Relaxed crystal structures

Al2CS (P-4m2), relaxed in r2SCAN+rVV10:
{"group": "P-4m2", "cell": {"a": 3.438, "c": 5.123}, "sites": [["C", "1a", 0, 0, 0], ["S", "1c", 0.5, 0.5, 0.5], ["Al", "2g", 0, 0.5, 0.1887]]}
